Relaxed surfaces of Zr4InC2 (P63/mmc)

Miller indices refer to the conventional cell with roughly a = 3.3 Å, c = 25.7 Å. A slab's termination, or an adsorbate's site, needn't be the most stable one. Unless it was free, the lattice is the bulk crystal's, which may come from another functional.

A (0001) slab (4 C, 2 In and 8 Zr atoms), relaxed in r2SCAN:
14
Lattice="3.3523 0 0 -1.6761 2.9032 0 0 0 37.9449" pbc="T T F"
Zr 1.676 0.968 7.516
C 0 1.935 8.753
Zr 0 0 10
In 1.676 0.968 12.52
Zr 0 0 15.052
C 0 1.935 16.273
Zr 1.676 0.968 17.541
Zr 0 1.935 20.404
C 1.676 0.968 21.672
Zr 0 0 22.893
In 0 1.935 25.425
Zr 0 0 27.945
C 1.676 0.968 29.192
Zr 0 1.935 30.429

A (10-11) slab (16 C, 8 In and 32 Zr atoms), relaxed in r2SCAN:
56
Lattice="3.3523 0 0 1.6761 25.9764 0 0 0 29.9056" pbc="T T F"
In 3.352 19 7.768
Zr 1.676 16.422 8.41
Zr 1.676 21.387 8.95
C 3.352 15.13 9.126
C 3.352 22.456 9.946
Zr 1.676 13.799 10.007
Zr 1.676 0.675 10.373
In 1.676 18.716 10.496
Zr 1.676 23.608 11.053
C 3.352 1.855 11.228
Zr 3.352 16.171 11.222
Zr 1.676 10.762 11.584
Zr 3.352 21.028 11.804
C 1.676 14.83 12.021
C 3.352 9.336 12.12
Zr 1.676 2.898 12.4
Zr 3.352 13.433 12.77
C 1.676 22.173 12.862
Zr 3.352 0.297 13.046
Zr 1.676 8.039 12.959
In 3.352 5.359 13.543
In 3.352 18.363 13.526
Zr 3.352 23.327 13.947
Zr 1.676 15.749 14.102
C 1.676 1.477 14.154
Zr 3.352 10.372 14.249
Zr 1.676 20.778 14.684
C 3.352 14.413 14.877
C 1.676 8.968 15.029
Zr 3.352 2.602 15.222
Zr 1.676 13.008 15.657
Zr 3.352 7.632 15.803
C 3.352 21.903 15.752
Zr 1.676 0.054 15.958
In 1.676 5.018 16.38
In 1.676 18.021 16.362
Zr 3.352 15.341 16.946
Zr 1.676 23.083 16.86
C 3.352 1.207 17.044
Zr 1.676 9.947 17.135
Zr 3.352 20.483 17.506
C 1.676 14.045 17.786
C 3.352 8.551 17.885
Zr 1.676 2.352 18.101
Zr 3.352 12.619 18.322
Zr 1.676 7.21 18.684
C 1.676 21.525 18.677
Zr 1.676 25.749 18.853
In 3.352 4.665 19.41
Zr 3.352 22.706 19.533
Zr 3.352 9.581 19.898
C 1.676 0.925 19.959
C 1.676 8.25 20.78
Zr 3.352 1.994 20.956
Zr 3.352 6.959 21.496
In 1.676 4.381 22.138

A (10-10) slab (16 C, 8 In and 32 Zr atoms), relaxed in r2SCAN:
56
Lattice="3.3523 0 0 0 25.8136 0 0 0 28.548" pbc="T T F"
In 0 19.36 7.781
Zr 1.676 16.867 8.684
Zr 1.676 21.853 8.684
Zr 0 1.45 9.51
Zr 0 11.457 9.51
C 0 15.685 9.547
C 0 23.036 9.547
C 1.676 2.719 10.226
C 1.676 10.188 10.226
Zr 1.676 14.415 10.516
In 1.676 19.36 10.529
Zr 1.676 24.306 10.516
Zr 0 3.885 11.272
Zr 0 9.022 11.272
Zr 0 16.896 11.551
Zr 0 21.825 11.551
Zr 1.676 1.374 12.206
In 1.676 6.453 12.155
Zr 1.676 11.533 12.206
C 1.676 15.635 12.472
C 1.676 23.085 12.472
C 0 2.671 13.176
C 0 10.236 13.176
Zr 0 14.366 13.42
Zr 0 24.354 13.42
In 0 19.36 13.556
Zr 1.676 3.91 14.112
Zr 1.676 8.997 14.112
Zr 1.676 16.816 14.436
Zr 1.676 21.904 14.436
In 0 6.453 14.992
Zr 0 1.459 15.128
Zr 0 11.447 15.128
C 0 15.578 15.372
C 0 23.142 15.372
C 1.676 2.729 16.076
C 1.676 10.178 16.076
Zr 1.676 14.28 16.342
Zr 1.676 24.44 16.342
In 1.676 19.36 16.393
Zr 0 3.989 16.997
Zr 0 8.918 16.997
Zr 0 16.791 17.276
Zr 0 21.929 17.276
Zr 1.676 1.508 18.032
In 1.676 6.453 18.019
Zr 1.676 11.399 18.032
C 1.676 15.626 18.322
C 1.676 23.094 18.322
C 0 2.778 19.001
C 0 10.129 19.001
Zr 0 14.356 19.038
Zr 0 24.364 19.038
Zr 1.676 3.96 19.864
Zr 1.676 8.946 19.864
In 0 6.453 20.767

A (20-21) slab (32 C, 16 In and 64 Zr atoms), relaxed in r2SCAN:
112
Lattice="3.3523 0 0 1.6761 51.7088 0 0 0 30.7006" pbc="T T F"
In 3.352 19.242 7.795
Zr 1.676 16.703 8.574
Zr 1.676 21.685 8.849
In 3.352 44.957 9.203
C 3.352 15.451 9.357
C 3.352 22.803 9.789
Zr 3.352 27.008 9.982
Zr 1.676 42.42 9.972
Zr 1.676 47.398 10.238
Zr 1.676 14.168 10.307
In 1.676 19.103 10.536
Zr 3.352 36.974 10.517
Zr 1.676 24.014 10.831
C 1.676 28.234 10.769
C 3.352 41.194 10.77
C 1.676 35.669 11.167
C 3.352 48.533 11.162
Zr 1.676 1.052 11.358
Zr 3.352 16.6 11.396
Zr 3.352 21.479 11.721
Zr 1.676 39.873 11.67
Zr 3.352 29.338 11.88
In 1.676 44.81 11.948
Zr 1.676 11.215 12.033
C 3.352 2.279 12.145
Zr 3.352 34.452 12.152
Zr 1.676 49.75 12.198
C 1.676 15.302 12.264
C 3.352 9.816 12.641
C 1.676 22.679 12.715
Zr 1.676 26.782 12.674
Zr 3.352 42.295 12.837
In 1.676 31.847 12.901
Zr 3.352 13.946 13.085
Zr 3.352 47.216 13.098
Zr 1.676 36.908 13.216
Zr 1.676 3.386 13.257
Zr 1.676 8.565 13.546
In 3.352 18.91 13.583
Zr 3.352 23.89 13.737
C 3.352 28.021 13.713
C 1.676 40.987 13.69
Zr 3.352 0.824 14.046
C 3.352 35.563 14.116
C 1.676 48.425 14.087
In 3.352 5.913 14.265
Zr 1.676 16.329 14.294
Zr 1.676 21.385 14.61
Zr 3.352 39.671 14.572
Zr 3.352 10.962 14.714
Zr 1.676 29.205 14.718
Zr 1.676 34.278 14.986
In 3.352 44.647 14.966
C 1.676 2.065 15.085
C 3.352 15.035 15.137
Zr 3.352 49.638 15.104
C 1.676 9.597 15.563
C 3.352 22.567 15.615
Zr 3.352 26.703 15.596
In 3.352 31.693 15.735
Zr 1.676 42.063 15.714
Zr 1.676 13.67 15.987
Zr 1.676 47.136 15.983
Zr 3.352 3.247 16.091
Zr 3.352 36.67 16.129
Zr 3.352 8.303 16.407
In 1.676 18.719 16.435
C 1.676 27.916 16.614
C 3.352 40.778 16.585
Zr 1.676 23.808 16.655
Zr 1.676 0.742 16.964
C 1.676 35.354 17.011
C 3.352 48.32 16.987
In 1.676 5.722 17.117
Zr 3.352 16.067 17.155
Zr 3.352 21.246 17.444
Zr 1.676 39.432 17.485
Zr 1.676 10.686 17.616
Zr 3.352 29.124 17.602
In 1.676 44.494 17.799
Zr 3.352 34.046 17.864
C 3.352 1.953 17.986
Zr 1.676 49.559 18.027
C 1.676 14.816 18.059
C 3.352 9.329 18.437
Zr 1.676 26.591 18.503
Zr 3.352 41.889 18.549
C 1.676 22.353 18.556
Zr 3.352 13.417 18.667
In 1.676 31.531 18.753
Zr 3.352 47.003 18.82
Zr 1.676 3.153 18.979
Zr 1.676 36.468 19.03
Zr 1.676 8.032 19.305
Zr 3.352 23.58 19.342
C 3.352 27.808 19.538
C 1.676 40.671 19.534
Zr 3.352 0.618 19.87
C 3.352 35.147 19.93
C 1.676 48.107 19.931
In 3.352 5.529 20.165
Zr 3.352 39.366 20.183
Zr 3.352 10.464 20.394
Zr 1.676 28.943 20.462
Zr 1.676 33.921 20.729
Zr 3.352 49.333 20.719
C 1.676 1.829 20.912
C 1.676 9.181 21.343
In 3.352 31.384 21.498
Zr 3.352 2.947 21.852
Zr 3.352 7.929 22.126
In 1.676 5.39 22.906
